Relaxed surfaces of ZnAlAsSe (R3m)

Miller indices refer to the conventional cell with roughly a = 4.1 Å, c = 19.9 Å. A slab's termination, or an adsorbate's site, needn't be the most stable one. Unless it was free, the lattice is the bulk crystal's, which may come from another functional.

A (11-20) slab with O added as an adsorbate (5 Al, 5 As, 1 O, 5 Se and 5 Zn atoms), relaxed in r2SCAN with the first 12 atoms held:
21
Lattice="6.9407 0 0 -2.3177 6.5489 0 0 0 21.9616" pbc="T T F"
As 2.378 0.753 5.482
Se 4.496 4.076 5.606
Al 2.463 3.016 6.214
Zn -2.046 6.423 6.175
Al 3.307 0.072 7.636
Se 5.628 0.852 7.74
Zn 5.659 3.329 7.66
As 0.999 4.163 7.729
Zn 6.885 0.065 9.731
As 2.246 0.853 9.731
Al 2.131 3.307 9.731
Se 4.452 4.113 9.731
Al 3.439 0.088 11.711
Se 5.727 0.857 11.755
Zn 5.631 3.385 11.847
As 1.003 4.165 11.787
O 2.75 1.167 12.925
Al 2.342 2.883 13.384
Zn 4.61 6.374 13.648
Se 4.42 3.959 13.91
As 1.864 0.914 14.708

A (11-20) slab with O added as an adsorbate (5 Al, 5 As, 1 O, 5 Se and 5 Zn atoms), relaxed in r2SCAN with the first 12 atoms held:
21
Lattice="6.9407 0 0 -2.3177 6.5489 0 0 0 21.9616" pbc="T T F"
As 2.378 0.753 5.482
Se 4.496 4.076 5.606
Al 2.463 3.016 6.214
Zn -2.046 6.423 6.175
Al 3.307 0.072 7.636
Se 5.628 0.852 7.74
Zn 5.659 3.329 7.66
As 0.999 4.163 7.729
Zn 6.885 0.065 9.731
As 2.246 0.853 9.731
Al 2.131 3.307 9.731
Se 4.452 4.113 9.731
Se 5.638 0.753 11.749
As 0.945 4.163 11.701
Al 3.264 0.082 11.831
Zn 5.638 3.228 11.778
Zn -2.074 6.106 13.217
Al 2.281 3.254 13.443
Se 4.487 3.816 13.877
As 2.298 0.347 14.106
O 1.668 2.042 14.445

A (11-20) slab with S added as an adsorbate (5 Al, 5 As, 1 S, 5 Se and 5 Zn atoms), relaxed in r2SCAN with the first 12 atoms held:
21
Lattice="6.9407 0 0 -2.3177 6.5489 0 0 0 21.9616" pbc="T T F"
As 2.378 0.753 5.482
Se 4.496 4.076 5.606
Al 2.463 3.016 6.214
Zn -2.046 6.423 6.175
Al 3.307 0.072 7.636
Se 5.628 0.852 7.74
Zn 5.659 3.329 7.66
As 0.999 4.163 7.729
Zn 6.885 0.065 9.731
As 2.246 0.853 9.731
Al 2.131 3.307 9.731
Se 4.452 4.113 9.731
Se 5.664 0.94 11.659
As 1.019 4.105 11.749
Al 1.112 6.545 11.691
Zn 5.596 3.465 11.878
Al 2.327 3.117 13.563
Zn 6.771 0.132 13.684
S 3.168 0.917 13.767
Se 4.439 4.244 13.917
As 1.276 1.487 15.057

A (11-20) slab with S added as an adsorbate (5 Al, 5 As, 1 S, 5 Se and 5 Zn atoms), relaxed in r2SCAN with the first 12 atoms held:
21
Lattice="6.9407 0 0 -2.3177 6.5489 0 0 0 21.9616" pbc="T T F"
As 2.378 0.753 5.482
Se 4.496 4.076 5.606
Al 2.463 3.016 6.214
Zn -2.046 6.423 6.175
Al 3.307 0.072 7.636
Se 5.628 0.852 7.74
Zn 5.659 3.329 7.66
As 0.999 4.163 7.729
Zn 6.885 0.065 9.731
As 2.246 0.853 9.731
Al 2.131 3.307 9.731
Se 4.452 4.113 9.731
Al 3.319 0.042 11.735
As 0.946 4.112 11.696
Se 5.68 0.785 11.789
Zn 5.562 3.291 11.842
Zn -1.963 6.288 13.414
Al 2.206 4.37 13.7
As 2.413 0.839 13.854
Se 4.508 4.003 13.966
S 1.331 5.847 15.081

A (11-20) slab with S added as an adsorbate (5 Al, 5 As, 1 S, 5 Se and 5 Zn atoms), relaxed in r2SCAN with the first 12 atoms held:
21
Lattice="6.9407 0 0 -2.3177 6.5489 0 0 0 21.9616" pbc="T T F"
As 2.378 0.753 5.482
Se 4.496 4.076 5.606
Al 2.463 3.016 6.214
Zn -2.046 6.423 6.175
Al 3.307 0.072 7.636
Se 5.628 0.852 7.74
Zn 5.659 3.329 7.66
As 0.999 4.163 7.729
Zn 6.885 0.065 9.731
As 2.246 0.853 9.731
Al 2.131 3.307 9.731
Se 4.452 4.113 9.731
Al 3.366 0.026 11.74
Se 5.64 0.981 11.675
As 1.051 4.123 11.745
Zn 5.634 3.501 11.886
Al 2.48 3.102 13.429
Zn 6.834 0.17 13.606
Se 4.508 4.352 13.94
As 3.253 0.896 14.013
S 1.148 1.654 14.785

A (11-20) slab with S added as an adsorbate (5 Al, 5 As, 1 S, 5 Se and 5 Zn atoms), relaxed in r2SCAN with the first 12 atoms held:
21
Lattice="6.9407 0 0 -2.3177 6.5489 0 0 0 21.9616" pbc="T T F"
As 2.378 0.753 5.482
Se 4.496 4.076 5.606
Al 2.463 3.016 6.214
Zn -2.046 6.423 6.175
Al 3.307 0.072 7.636
Se 5.628 0.852 7.74
Zn 5.659 3.329 7.66
As 0.999 4.163 7.729
Zn 6.885 0.065 9.731
As 2.246 0.853 9.731
Al 2.131 3.307 9.731
Se 4.452 4.113 9.731
Al 3.345 0.077 11.744
Se 5.655 0.9 11.717
Zn 5.68 3.426 11.833
As 1.077 4.147 11.781
Al 2.585 3.029 13.34
Zn 3.407 6.191 13.815
As 2.252 0.701 13.85
Se 4.581 4.103 13.949
S 4.022 0.143 15.159

A (11-20) slab with S added as an adsorbate (5 Al, 5 As, 1 S, 5 Se and 5 Zn atoms), relaxed in r2SCAN with the first 12 atoms held:
21
Lattice="6.9407 0 0 -2.3177 6.5489 0 0 0 21.9616" pbc="T T F"
As 2.378 0.753 5.482
Se 4.496 4.076 5.606
Al 2.463 3.016 6.214
Zn -2.046 6.423 6.175
Al 3.307 0.072 7.636
Se 5.628 0.852 7.74
Zn 5.659 3.329 7.66
As 0.999 4.163 7.729
Zn 6.885 0.065 9.731
As 2.246 0.853 9.731
Al 2.131 3.307 9.731
Se 4.452 4.113 9.731
Se 5.564 0.833 11.691
Zn -1.165 3.329 11.656
As 1.097 4.153 11.756
Al 3.213 0.063 11.876
Zn 0.001 0.081 13.535
Al 2.436 3.011 13.452
S 4.71 3.266 13.771
As 2.232 0.68 14.051
Se 3.469 4.847 14.858

A (11-20) slab (5 Al, 5 As, 5 Se and 5 Zn atoms), relaxed in r2SCAN with the first 12 atoms held:
20
Lattice="6.9407 0 0 -2.3177 6.5489 0 0 0 21.9616" pbc="T T F"
As 2.378 0.753 5.482
Se 4.496 4.076 5.606
Al 2.463 3.016 6.214
Zn -2.046 6.423 6.175
Al 3.307 0.072 7.636
Se 5.628 0.852 7.74
Zn 5.659 3.329 7.66
As 0.999 4.163 7.729
Zn 6.885 0.065 9.731
As 2.246 0.853 9.731
Al 2.131 3.307 9.731
Se 4.452 4.113 9.731
Se 5.622 0.843 11.72
As 0.996 4.156 11.733
Al 3.302 0.064 11.826
Zn 5.656 3.32 11.799
Al 2.46 3.003 13.244
Zn -2.05 6.406 13.275
Se 4.493 4.062 13.851
As 2.37 0.739 13.977
